Relaxed structures from a DFT study of the P vacancy at the coherent twin boundary on (111) in GaP (F-43m); a rotation twin

They can include metastable forms, forms that only their symmetry keeps from distorting, and reference structures, such as a clean host or a free molecule. Many lattices were held, and may come from another functional. Learned potentials proposed many of the starting structures, and made any amorphous part.

A periodic cell with the fault and a point defect at one site (144 Ga and 143 P atoms, charge +1), relaxed in r2SCAN:
287
Lattice="11.5961 -6.695 0 0 13.3901 0 0 0 37.8991" pbc="T T T"
P 5.798 -3.346 2.357
P 9.663 -3.347 2.356
P 3.865 0.012 2.394
P 7.735 -0.001 2.352
P 1.938 3.345 2.391
P 5.791 3.345 2.392
P 9.663 3.347 2.356
P 0.001 6.696 2.356
P 3.866 6.699 2.353
P 7.73 6.697 2.356
P 11.593 6.694 2.353
P 1.932 10.044 2.356
Ga 7.731 -4.462 3.143
Ga 11.59 -4.468 3.137
Ga 5.806 -1.116 3.137
Ga 9.666 -1.116 3.139
Ga 7.737 2.226 3.136
Ga 1.934 5.588 3.139
Ga 5.797 5.589 3.14
Ga 9.661 5.579 3.139
Ga 0 8.928 3.143
Ga 3.865 8.93 3.139
Ga 1.925 12.273 3.138
Ga 3.863 2.238 3.171
P 1.959 -1.092 5.503
P 5.774 -1.096 5.502
P 9.66 -1.114 5.507
P 0.029 2.243 5.502
P 7.706 2.244 5.502
P 1.944 5.542 5.503
P 5.787 5.541 5.504
P 9.669 5.582 5.507
P 0.004 8.925 5.51
P 3.866 8.922 5.507
P 7.729 8.925 5.51
Ga 9.675 -5.581 6.306
Ga 7.728 -2.222 6.307
Ga 11.592 -2.227 6.306
Ga 1.955 1.134 6.293
Ga 5.794 1.122 6.303
Ga 9.655 1.113 6.307
Ga 3.865 4.396 6.277
Ga 7.737 4.47 6.307
Ga 1.944 7.796 6.306
Ga 5.789 7.796 6.306
Ga 0.006 11.169 6.306
Ga 3.865 11.151 6.308
P 1.961 1.131 8.645
P 5.773 1.131 8.65
P 3.866 4.429 8.637
P 9.668 -5.575 8.662
P 7.725 -2.233 8.663
P 11.595 -2.231 8.664
P 9.661 1.12 8.663
P 7.735 4.464 8.665
P 1.931 7.802 8.662
P 5.802 7.802 8.662
P 0.009 11.157 8.662
P 3.867 11.153 8.665
Ga 0.005 0.001 9.443
Ga 7.731 0 9.446
Ga 3.867 6.686 9.44
Ga 9.664 -3.344 9.465
Ga 3.866 -0.011 9.469
Ga 11.593 -0.003 9.465
Ga 1.929 3.352 9.469
Ga 5.805 3.354 9.469
Ga 9.667 3.351 9.465
Ga 7.737 6.693 9.465
Ga 1.937 10.036 9.465
Ga 5.796 10.036 9.465
P 9.663 -3.347 11.835
P 0.009 0.003 11.821
P 3.866 -0.002 11.837
P 7.724 0.002 11.823
P 11.594 -0.002 11.835
P 1.934 3.346 11.837
P 5.799 3.346 11.837
P 9.666 3.348 11.835
P 3.866 6.683 11.819
P 7.735 6.693 11.835
P 1.935 10.038 11.835
P 5.798 10.038 11.835
Ga 9.669 -5.58 12.625
Ga 7.729 -2.231 12.626
Ga 1.935 1.115 12.632
Ga 5.798 1.115 12.633
Ga 9.66 1.115 12.626
Ga -0.001 4.462 12.631
Ga 3.866 4.46 12.633
Ga 7.734 4.463 12.632
Ga 1.935 7.804 12.625
Ga 5.797 7.804 12.625
Ga 0.004 11.159 12.625
Ga 3.866 11.154 12.631
P 9.666 -5.581 14.986
P 3.866 -2.233 14.991
P 7.731 -2.231 14.987
P 1.933 1.114 14.991
P 5.798 1.114 14.992
P 9.662 1.114 14.987
P 0.001 4.462 14.991
P 3.866 4.462 14.992
P 7.731 4.462 14.991
P 1.935 7.808 14.986
P 5.797 7.808 14.986
P 0.001 11.159 14.986
Ga 5.799 -1.118 15.783
Ga 9.663 -1.117 15.782
Ga 0 2.23 15.783
Ga 3.866 2.23 15.784
Ga 7.732 2.23 15.783
Ga 1.933 5.578 15.783
Ga 5.799 5.578 15.783
Ga 9.664 5.578 15.782
Ga 0.001 8.925 15.776
Ga 3.866 8.924 15.781
Ga 7.731 8.925 15.776
Ga 1.933 12.272 15.783
P 7.731 -4.465 18.141
P 1.933 -1.117 18.146
P 5.798 -1.117 18.146
P 9.663 -1.117 18.145
P 0 2.23 18.146
P 3.865 2.231 18.147
P 7.731 2.231 18.146
P 1.932 5.578 18.146
P 5.798 5.578 18.146
P 9.664 5.578 18.145
P 0 8.926 18.141
P 3.865 8.925 18.145
Ga 9.662 -3.349 18.936
Ga 0 -0.001 18.938
Ga 3.865 -0.001 18.937
Ga 7.73 -0.001 18.937
Ga 1.932 3.346 18.937
Ga 5.798 3.346 18.938
Ga 9.664 3.346 18.936
Ga -0.001 6.694 18.936
Ga 3.865 6.694 18.937
Ga 7.731 6.694 18.936
Ga 1.932 10.041 18.936
Ga 5.798 10.041 18.936
P 9.662 -3.348 21.302
P -0.001 -0.001 21.303
P 3.864 -0.001 21.303
P 7.73 -0.001 21.303
P 1.932 3.347 21.303
P 5.797 3.347 21.303
P 9.663 3.347 21.302
P -0.001 6.695 21.302
P 3.865 6.694 21.303
P 7.73 6.695 21.302
P 1.932 10.041 21.302
P 5.797 10.041 21.302
Ga 9.662 -5.58 22.092
Ga 7.73 -2.232 22.092
Ga 11.595 -2.232 22.092
Ga 1.932 1.115 22.092
Ga 5.797 1.115 22.093
Ga 9.662 1.115 22.092
Ga 3.864 4.463 22.093
Ga 7.73 4.463 22.092
Ga 1.932 7.81 22.092
Ga 5.797 7.81 22.092
Ga -0.001 11.157 22.092
Ga 3.864 11.157 22.092
P 9.662 -5.579 24.459
P 3.864 -2.232 24.459
P 7.729 -2.232 24.459
P 11.595 -2.232 24.459
P 1.931 1.116 24.459
P 5.797 1.116 24.459
P 9.662 1.116 24.459
P 3.864 4.463 24.459
P 7.73 4.463 24.459
P 1.931 7.811 24.459
P 5.797 7.811 24.459
P -0.001 11.158 24.459
Ga 7.729 -4.464 25.248
Ga 11.595 -4.463 25.247
Ga 1.931 -1.116 25.247
Ga 5.797 -1.116 25.247
Ga 9.662 -1.116 25.247
Ga 3.864 2.231 25.247
Ga 7.73 2.231 25.247
Ga 11.595 2.232 25.248
Ga 1.931 5.579 25.247
Ga 5.797 5.579 25.247
Ga 9.662 5.579 25.247
Ga 3.864 8.926 25.247
P 7.729 -4.463 27.615
P 11.595 -4.463 27.615
P 1.931 -1.115 27.615
P 5.797 -1.115 27.615
P 9.662 -1.115 27.615
P 3.864 2.232 27.615
P 7.73 2.232 27.615
P 1.932 5.58 27.615
P 5.796 5.58 27.615
P 9.662 5.58 27.615
P -0.001 8.927 27.615
P 3.864 8.927 27.615
Ga 11.594 -6.695 28.408
Ga 5.796 -3.347 28.407
Ga 9.662 -3.347 28.406
Ga 3.864 0.001 28.406
Ga 7.73 0 28.408
Ga 11.595 0 28.407
Ga 1.931 3.348 28.406
Ga 5.797 3.348 28.406
Ga 9.662 3.348 28.406
Ga 3.864 6.696 28.408
Ga 7.729 6.695 28.406
Ga 1.931 10.044 28.407
P 11.594 -6.694 30.792
P 5.797 -3.345 30.789
P 9.663 -3.347 30.789
P 3.864 0.002 30.789
P 7.731 0.001 30.791
P 1.932 3.349 30.789
P 5.797 3.349 30.789
P 9.662 3.349 30.789
P -0.001 6.696 30.789
P 3.864 6.698 30.791
P 7.729 6.696 30.789
P 1.932 10.045 30.789
Ga 7.73 -4.462 31.574
Ga 1.932 -1.114 31.576
Ga 5.797 -1.114 31.576
Ga 9.665 -1.116 31.577
Ga -0.001 2.233 31.576
Ga 3.864 2.233 31.574
Ga 7.73 2.233 31.576
Ga 1.932 5.58 31.576
Ga 5.797 5.581 31.576
Ga 9.66 5.579 31.577
Ga -0.001 8.928 31.574
Ga 3.864 8.931 31.578
P 7.73 -4.462 33.944
P 1.931 -1.114 33.948
P 5.798 -1.114 33.948
P 9.667 -1.117 33.949
P -0.001 2.232 33.948
P 3.865 2.233 33.945
P 7.73 2.232 33.948
P 1.933 5.581 33.947
P 5.796 5.581 33.948
P 9.658 5.578 33.949
P -0.001 8.928 33.944
P 3.865 8.934 33.95
Ga 9.661 -5.579 34.727
Ga 3.864 -2.223 34.736
Ga 7.732 -2.231 34.727
Ga 1.933 1.118 34.728
Ga 5.796 1.118 34.728
Ga 9.664 1.116 34.727
Ga 0.005 4.461 34.736
Ga 3.864 4.464 34.728
Ga 7.724 4.462 34.736
Ga 11.593 4.464 34.727
Ga 1.933 7.814 34.727
Ga 5.797 7.814 34.727
P 3.865 -2.22 37.116
P 7.733 -2.232 37.099
P 1.93 1.116 37.106
P 5.799 1.116 37.105
P 9.666 1.115 37.099
P 0.008 4.46 37.115
P 3.865 4.467 37.105
P 7.721 4.46 37.115
P 11.592 4.463 37.099
P 1.933 7.816 37.099
P 5.797 7.816 37.099
P 9.66 7.81 37.099
Ga 5.799 -3.343 37.884
Ga 9.664 -3.35 37.883
Ga 3.865 0.019 37.894
Ga 7.735 -0.002 37.881
Ga 1.947 3.341 37.892
Ga 5.783 3.34 37.893
Ga 9.661 3.345 37.884
Ga 0.003 6.697 37.884
Ga 3.865 6.702 37.882
Ga 7.726 6.697 37.884
Ga 11.591 6.693 37.881
Ga 1.93 10.047 37.884

A periodic cell with the fault and a point defect at one site (144 Ga and 143 P atoms, charge +1), relaxed in r2SCAN:
287
Lattice="11.5961 -6.695 0 0 13.3901 0 0 0 37.8991" pbc="T T T"
P 11.594 -6.694 2.355
P 5.797 -3.346 2.356
P 9.662 -3.346 2.356
P 3.864 0.002 2.354
P 7.73 0.001 2.355
P 11.595 0.002 2.356
P 1.931 3.349 2.354
P 5.797 3.349 2.355
P 9.662 3.349 2.356
P 3.864 6.697 2.355
P 7.729 6.697 2.356
P 1.931 10.044 2.355
Ga 7.73 -4.462 3.144
Ga 11.595 -4.462 3.141
Ga 1.932 -1.114 3.141
Ga 5.797 -1.114 3.141
Ga 9.662 -1.114 3.142
Ga 3.864 2.233 3.141
Ga 7.73 2.233 3.141
Ga 11.595 2.233 3.144
Ga 1.932 5.581 3.141
Ga 5.797 5.581 3.141
Ga 9.662 5.581 3.142
Ga 3.864 8.928 3.142
P 7.729 -4.461 5.515
P 11.594 -4.462 5.512
P 1.931 -1.114 5.512
P 5.797 -1.114 5.512
P 9.662 -1.114 5.513
P 3.864 2.234 5.512
P 7.729 2.233 5.512
P 11.594 2.234 5.515
P 1.931 5.581 5.512
P 5.796 5.581 5.512
P 9.661 5.581 5.513
P 3.864 8.929 5.513
Ga 9.663 -5.578 6.298
Ga 3.864 -2.229 6.297
Ga 7.729 -2.228 6.298
Ga 1.931 1.118 6.295
Ga 5.797 1.118 6.295
Ga 9.661 1.117 6.298
Ga -0.001 4.465 6.297
Ga 3.864 4.466 6.295
Ga 7.729 4.465 6.297
Ga 11.595 4.466 6.298
Ga 1.932 7.812 6.298
Ga 5.795 7.812 6.298
P 9.665 -5.578 8.67
P 3.864 -2.229 8.668
P 7.729 -2.228 8.67
P 1.932 1.118 8.668
P 5.796 1.118 8.668
P 9.659 1.117 8.67
P -0.001 4.465 8.668
P 3.864 4.464 8.668
P 7.729 4.465 8.668
P 1.933 7.81 8.67
P 5.795 7.811 8.67
P -0.001 11.162 8.67
Ga 5.797 -3.347 9.455
Ga 9.662 -3.345 9.455
Ga 0.003 0.004 9.463
Ga 3.864 0.003 9.456
Ga 7.725 0.004 9.464
Ga 11.594 0.002 9.455
Ga 1.933 3.349 9.455
Ga 5.796 3.349 9.456
Ga 9.663 3.35 9.455
Ga 3.864 6.691 9.463
Ga 7.73 6.697 9.455
Ga 1.932 10.043 9.455
P 9.66 -3.344 11.839
P 3.864 0 11.845
P 11.593 0.002 11.84
P 1.93 3.349 11.845
P 5.799 3.349 11.845
P 9.665 3.35 11.839
P 7.733 6.697 11.839
P 1.933 10.041 11.839
P 5.797 10.041 11.839
P 0.007 0.006 11.854
P 7.721 0.006 11.855
P 3.865 6.686 11.855
Ga 9.663 -5.575 12.626
Ga 7.727 -2.231 12.626
Ga 11.591 -2.228 12.624
Ga 1.946 1.125 12.634
Ga 5.782 1.125 12.635
Ga 9.661 1.12 12.626
Ga 3.864 4.448 12.634
Ga 7.735 4.467 12.623
Ga 1.93 7.81 12.625
Ga 5.799 7.809 12.625
Ga 0.002 11.159 12.625
Ga 3.864 11.154 12.623
P 9.663 -5.578 14.995
P 7.73 -2.232 14.995
P 11.594 -2.23 14.992
P 1.938 1.119 15.03
P 5.79 1.121 15.031
P 9.663 1.116 14.996
P 3.866 4.455 15.03
P 7.735 4.465 14.991
P 1.932 7.811 14.995
P 5.799 7.811 14.995
P 0.001 11.158 14.995
P 3.866 11.155 14.992
Ga 7.731 -4.463 15.782
Ga 11.589 -4.458 15.778
Ga 5.796 -1.123 15.777
Ga 9.661 -1.115 15.778
Ga 3.863 2.231 15.806
Ga 7.737 2.237 15.776
Ga 1.925 5.582 15.777
Ga 5.807 5.582 15.776
Ga 9.666 5.581 15.778
Ga 0 8.927 15.782
Ga 3.865 8.924 15.778
Ga 1.934 12.265 15.777
P 7.732 -4.462 18.149
P 1.938 -1.084 18.141
P 5.791 -1.082 18.142
P 9.67 -1.12 18.145
P 0.035 2.22 18.142
P 7.701 2.219 18.141
P 1.961 5.551 18.142
P 5.775 5.559 18.141
P 9.66 5.575 18.145
P 0.002 8.923 18.149
P 3.866 8.931 18.145
Ga 5.791 -3.337 18.946
Ga 9.68 -3.347 18.946
Ga 3.862 0.033 18.93
Ga 7.739 -0.006 18.948
Ga 1.979 3.318 18.92
Ga 5.783 3.338 18.935
Ga 9.653 3.347 18.945
Ga 0.009 6.679 18.946
Ga 3.865 6.702 18.947
Ga 7.728 6.684 18.946
Ga 11.589 6.691 18.947
Ga 1.941 10.051 18.946
P 9.67 -3.355 21.302
P 5.803 -3.344 21.302
P 3.867 0.029 21.283
P 7.736 -0.004 21.306
P 1.963 3.328 21.279
P 5.774 3.33 21.287
P 9.662 3.34 21.302
P 0.009 6.692 21.302
P 3.867 6.697 21.306
P 7.726 6.693 21.303
P 11.595 6.691 21.306
P 1.932 10.046 21.303
Ga 3.867 -2.229 22.078
Ga 7.738 -2.234 22.1
Ga 1.928 1.11 22.103
Ga 5.807 1.108 22.102
Ga 9.668 1.109 22.1
Ga 0.008 4.457 22.076
Ga 3.866 4.469 22.102
Ga 7.731 4.46 22.079
Ga 11.594 4.461 22.1
Ga 1.937 7.812 22.1
Ga 5.797 7.812 22.1
Ga 9.664 7.805 22.101
P 3.867 -2.223 24.444
P 0.012 4.455 24.443
P 7.723 4.456 24.445
P 7.735 -2.235 24.459
P 1.935 1.114 24.46
P 5.799 1.114 24.459
P 9.668 1.112 24.459
P 3.867 4.46 24.459
P 1.935 7.811 24.459
P 5.8 7.811 24.459
P 9.663 7.807 24.459
P -0.001 11.155 24.459
Ga 9.671 -1.122 25.245
Ga 9.66 5.573 25.246
Ga 3.867 8.931 25.245
Ga 5.802 -1.118 25.25
Ga 0.001 2.228 25.251
Ga 3.867 2.229 25.253
Ga 7.734 2.228 25.25
Ga 1.935 5.578 25.25
Ga 5.799 5.579 25.25
Ga 0.002 8.924 25.254
Ga 7.733 8.924 25.254
Ga 1.933 12.271 25.251
P 7.732 -4.465 27.614
P 1.934 -1.118 27.61
P 5.799 -1.118 27.61
P 9.668 -1.12 27.607
P 0.001 2.23 27.61
P 3.867 2.23 27.612
P 7.732 2.23 27.61
P 1.934 5.577 27.61
P 5.799 5.578 27.61
P 9.661 5.576 27.608
P 0.001 8.925 27.614
P 3.867 8.929 27.607
Ga 5.799 -3.349 28.41
Ga 9.665 -3.35 28.41
Ga 3.867 -0.002 28.409
Ga 7.734 -0.003 28.405
Ga 1.934 3.346 28.409
Ga 5.799 3.346 28.409
Ga 9.664 3.345 28.41
Ga 0.001 6.693 28.41
Ga 3.866 6.695 28.406
Ga 7.731 6.693 28.41
Ga 1.934 10.041 28.41
Ga -0.001 13.387 28.406
P 5.798 -3.349 30.784
P 9.664 -3.349 30.784
P 3.866 -0.001 30.783
P 7.732 -0.002 30.781
P 1.933 3.346 30.783
P 5.799 3.346 30.784
P 9.664 3.346 30.784
P 0 6.694 30.784
P 3.866 6.695 30.781
P 7.732 6.694 30.784
P 1.933 10.041 30.784
P 0 13.389 30.782
Ga 7.732 -4.465 31.577
Ga 1.933 -1.117 31.576
Ga 5.799 -1.117 31.576
Ga 9.664 -1.117 31.577
Ga 0.001 2.23 31.576
Ga 3.866 2.231 31.576
Ga 7.732 2.23 31.576
Ga 1.934 5.578 31.576
Ga 5.798 5.579 31.576
Ga 9.664 5.578 31.577
Ga 0.001 8.926 31.577
Ga 3.866 8.925 31.577
P 7.731 -4.464 33.941
P 1.932 -1.116 33.94
P 5.798 -1.116 33.94
P 9.663 -1.116 33.941
P 0 2.231 33.94
P 3.865 2.231 33.94
P 7.731 2.231 33.94
P 1.933 5.579 33.94
P 5.798 5.579 33.94
P 9.663 5.579 33.941
P 0 8.926 33.941
P 3.865 8.926 33.941
Ga 9.663 -5.579 34.73
Ga 3.865 -2.232 34.73
Ga 7.731 -2.232 34.73
Ga 1.933 1.116 34.729
Ga 5.798 1.115 34.729
Ga 9.663 1.116 34.73
Ga 0 4.463 34.73
Ga 3.865 4.463 34.729
Ga 7.731 4.463 34.73
Ga 1.933 7.811 34.73
Ga 5.798 7.81 34.73
Ga 0 11.158 34.73
P 9.663 -5.578 37.097
P 3.865 -2.231 37.097
P 7.73 -2.231 37.097
P 1.932 1.117 37.096
P 5.797 1.116 37.096
P 9.663 1.117 37.097
P -0.001 4.464 37.097
P 3.865 4.464 37.096
P 7.73 4.464 37.097
P 1.932 7.812 37.097
P 5.797 7.812 37.097
P -0.001 11.159 37.097
Ga 5.798 -3.347 37.886
Ga 9.663 -3.347 37.885
Ga -0.001 0.001 37.885
Ga 3.865 0.001 37.884
Ga 7.73 0.001 37.885
Ga 1.932 3.348 37.884
Ga 5.798 3.348 37.885
Ga 9.663 3.348 37.885
Ga -0.001 6.696 37.886
Ga 3.865 6.696 37.885
Ga 7.73 6.696 37.885
Ga 1.932 10.043 37.885

A periodic cell with the fault and a point defect at one site (144 Ga and 143 P atoms, charge +1), relaxed in r2SCAN:
287
Lattice="11.5961 -6.695 0 0 13.3901 0 0 0 37.8991" pbc="T T T"
Ga 0.002 0.01 0.031
P 9.678 -3.386 2.348
P 3.839 0.013 2.347
P 1.922 3.311 2.348
P 9.688 3.367 2.347
P 7.755 6.708 2.346
P 1.908 10.068 2.348
P 5.795 -3.345 2.351
P 7.734 -0.003 2.354
P 5.802 3.35 2.352
P 0 6.691 2.351
P 3.862 6.696 2.353
Ga 1.918 -1.099 3.138
Ga 0.003 2.158 3.116
Ga 9.659 5.582 3.148
Ga 7.728 -4.456 3.153
Ga 5.789 -1.118 3.152
Ga 9.675 -1.132 3.151
Ga 3.871 2.238 3.153
Ga 7.734 2.24 3.152
Ga 1.923 5.565 3.151
Ga 5.806 5.577 3.152
Ga 0.002 8.92 3.155
Ga 3.861 8.939 3.152
P 7.729 -4.462 5.511
P 1.907 -1.1 5.49
P 5.796 -1.112 5.508
P 9.662 -1.123 5.508
P 0.002 2.197 5.477
P 3.869 2.233 5.511
P 7.737 2.231 5.509
P 1.936 5.572 5.508
P 5.801 5.584 5.508
P 9.69 5.594 5.495
P 0.001 8.921 5.512
P 3.86 8.926 5.508
Ga 9.66 -5.572 6.307
Ga 3.863 -2.23 6.284
Ga 7.728 -2.233 6.306
Ga 1.938 1.121 6.308
Ga 5.8 1.118 6.306
Ga 9.666 1.11 6.305
Ga 0.001 4.453 6.279
Ga 3.869 4.462 6.306
Ga 7.733 4.463 6.286
Ga 1.932 7.806 6.305
Ga 5.798 7.814 6.305
Ga 0.002 11.148 6.308
P 3.856 -2.227 8.65
P 0.001 4.449 8.646
P 9.666 -5.58 8.662
P 7.729 -2.232 8.663
P 1.933 1.115 8.663
P 5.801 1.116 8.663
P 9.665 1.111 8.663
P 3.869 4.463 8.663
P 7.741 4.467 8.651
P 1.934 7.806 8.663
P 5.797 7.812 8.663
P 0.001 11.158 8.663
Ga 5.793 -3.345 9.455
Ga 9.663 -3.348 9.46
Ga 0.001 -0.001 9.464
Ga 3.867 0.001 9.46
Ga 7.732 -0.001 9.463
Ga 1.936 3.346 9.46
Ga 5.804 3.35 9.456
Ga 9.666 3.344 9.46
Ga 0.002 6.686 9.453
Ga 3.867 6.694 9.463
Ga 7.731 6.696 9.459
Ga 1.933 10.039 9.46
P 5.795 -3.346 11.829
P 9.663 -3.348 11.833
P 0 0 11.835
P 3.866 0 11.832
P 7.731 0 11.835
P 1.933 3.348 11.833
P 5.801 3.349 11.83
P 9.664 3.347 11.833
P 0 6.691 11.828
P 3.866 6.695 11.835
P 7.731 6.695 11.832
P 1.933 10.042 11.833
Ga 9.663 -5.579 12.628
Ga 3.864 -2.231 12.629
Ga 7.729 -2.232 12.627
Ga 1.933 1.116 12.628
Ga 5.798 1.117 12.627
Ga 9.665 1.114 12.627
Ga 0 4.462 12.629
Ga 3.867 4.463 12.627
Ga 7.732 4.464 12.629
Ga 1.932 7.809 12.626
Ga 5.798 7.812 12.627
Ga 0 11.157 12.628
P 9.663 -5.579 14.99
P 3.865 -2.231 14.99
P 7.73 -2.232 14.989
P 1.933 1.116 14.99
P 5.798 1.117 14.989
P 9.664 1.116 14.989
P 0 4.463 14.991
P 3.866 4.463 14.989
P 7.731 4.464 14.99
P 1.932 7.811 14.989
P 5.798 7.812 14.989
P 0 11.158 14.99
Ga 7.731 -4.463 15.781
Ga 1.933 -1.115 15.781
Ga 5.798 -1.115 15.78
Ga 9.663 -1.116 15.78
Ga 0 2.232 15.781
Ga 3.865 2.232 15.781
Ga 7.731 2.232 15.78
Ga 1.933 5.579 15.78
Ga 5.798 5.58 15.78
Ga 9.663 5.58 15.781
Ga 0 8.927 15.781
Ga 3.865 8.927 15.78
P 7.731 -4.463 18.146
P 1.933 -1.115 18.146
P 5.798 -1.115 18.146
P 9.663 -1.115 18.146
P 0 2.232 18.147
P 3.865 2.232 18.146
P 7.731 2.232 18.146
P 1.933 5.58 18.146
P 5.798 5.58 18.146
P 9.663 5.58 18.146
P 0 8.927 18.146
P 3.865 8.927 18.146
Ga 5.798 -3.347 18.936
Ga 9.663 -3.347 18.936
Ga 0 0.001 18.937
Ga 3.865 0.001 18.936
Ga 7.73 0.001 18.936
Ga 1.932 3.348 18.936
Ga 5.798 3.348 18.936
Ga 9.663 3.348 18.936
Ga 0 6.695 18.937
Ga 3.865 6.696 18.936
Ga 7.73 6.696 18.936
Ga 1.932 10.043 18.936
P 5.798 -3.348 21.304
P 9.663 -3.347 21.303
P 0 0 21.304
P 3.865 0 21.303
P 7.731 0 21.303
P 1.933 3.348 21.303
P 5.798 3.347 21.304
P 9.663 3.347 21.303
P 0 6.695 21.304
P 3.865 6.695 21.303
P 7.731 6.695 21.303
P 1.933 10.042 21.303
Ga 9.663 -5.579 22.091
Ga 3.865 -2.232 22.091
Ga 7.731 -2.231 22.092
Ga 1.933 1.116 22.091
Ga 5.798 1.116 22.092
Ga 9.663 1.116 22.092
Ga 0 4.463 22.092
Ga 3.865 4.464 22.092
Ga 7.731 4.463 22.091
Ga 1.933 7.811 22.092
Ga 5.798 7.811 22.092
Ga 0 11.158 22.091
P 9.664 -5.579 24.46
P 3.866 -2.232 24.46
P 7.731 -2.231 24.461
P 1.933 1.116 24.46
P 5.798 1.116 24.461
P 9.663 1.116 24.461
P 0 4.464 24.461
P 3.865 4.464 24.461
P 7.731 4.463 24.46
P 1.933 7.811 24.461
P 5.798 7.811 24.461
P 0 11.159 24.46
Ga 7.731 -4.464 25.247
Ga 1.933 -1.116 25.246
Ga 5.798 -1.116 25.248
Ga 9.664 -1.116 25.248
Ga 0 2.232 25.247
Ga 3.865 2.232 25.247
Ga 7.731 2.232 25.248
Ga 1.932 5.579 25.248
Ga 5.798 5.579 25.248
Ga 9.663 5.579 25.246
Ga 0 8.927 25.247
Ga 3.865 8.927 25.248
P 7.732 -4.463 27.616
P 1.933 -1.115 27.616
P 5.797 -1.116 27.618
P 9.664 -1.115 27.618
P 0 2.233 27.617
P 3.864 2.232 27.616
P 7.73 2.233 27.618
P 1.932 5.58 27.618
P 5.798 5.579 27.618
P 9.663 5.58 27.616
P 0 8.928 27.617
P 3.866 8.928 27.618
Ga 5.8 -3.348 28.409
Ga 9.664 -3.347 28.407
Ga 0 0.001 28.405
Ga 3.865 0.001 28.407
Ga 7.73 0.001 28.405
Ga 1.932 3.348 28.407
Ga 5.796 3.347 28.409
Ga 9.664 3.349 28.407
Ga 0 6.698 28.41
Ga 3.865 6.696 28.405
Ga 7.731 6.696 28.407
Ga 1.932 10.044 28.407
P 5.803 -3.349 30.794
P 9.665 -3.346 30.792
P 0 0.001 30.791
P 3.865 0 30.792
P 7.731 0.001 30.788
P 1.932 3.349 30.792
P 5.794 3.346 30.794
P 9.663 3.349 30.792
P 0 6.702 30.795
P 3.866 6.696 30.788
P 7.732 6.695 30.792
P 1.933 10.045 30.792
Ga 7.737 -4.466 31.583
Ga 1.932 -1.114 31.575
Ga 5.8 -1.116 31.574
Ga 9.664 -1.113 31.575
Ga 0 2.232 31.575
Ga 3.86 2.229 31.583
Ga 7.73 2.232 31.574
Ga 1.933 5.582 31.574
Ga 5.797 5.579 31.574
Ga 9.665 5.581 31.575
Ga 0 8.935 31.584
Ga 3.867 8.927 31.574
P 5.8 -1.116 33.944
P 9.664 -1.111 33.945
P 7.729 2.233 33.944
P 1.932 5.584 33.945
P 5.796 5.579 33.944
P 3.868 8.928 33.944
P 7.739 -4.466 33.961
P 1.934 -1.115 33.951
P 0 2.235 33.951
P 3.858 2.229 33.961
P 9.662 5.58 33.951
P 0 8.94 33.962
Ga 9.678 -5.586 34.739
Ga 3.87 -2.232 34.726
Ga 7.734 -2.229 34.729
Ga 1.919 1.11 34.738
Ga 5.798 1.115 34.728
Ga 9.662 1.12 34.729
Ga 0 4.47 34.727
Ga 3.863 4.466 34.729
Ga 7.727 4.463 34.726
Ga 1.935 7.815 34.729
Ga 5.799 7.81 34.728
Ga 0 11.179 34.742
P 9.674 -5.582 37.137
P 3.868 -2.231 37.097
P 7.732 -2.229 37.1
P 1.925 1.114 37.136
P 5.799 1.117 37.1
P 9.664 1.119 37.101
P 0 4.468 37.098
P 3.865 4.466 37.1
P 7.728 4.463 37.097
P 1.933 7.815 37.101
P 5.799 7.812 37.1
P 0.001 11.177 37.142
Ga 5.801 -3.346 37.883
Ga 9.664 -3.338 37.884
Ga 3.872 -0.003 37.88
Ga 7.732 0.002 37.885
Ga 5.796 3.348 37.883
Ga 9.657 3.349 37.88
Ga 1.933 3.358 37.883
Ga 0.001 6.699 37.883
Ga 3.866 6.698 37.885
Ga 7.726 6.692 37.879
Ga 1.94 10.043 37.882
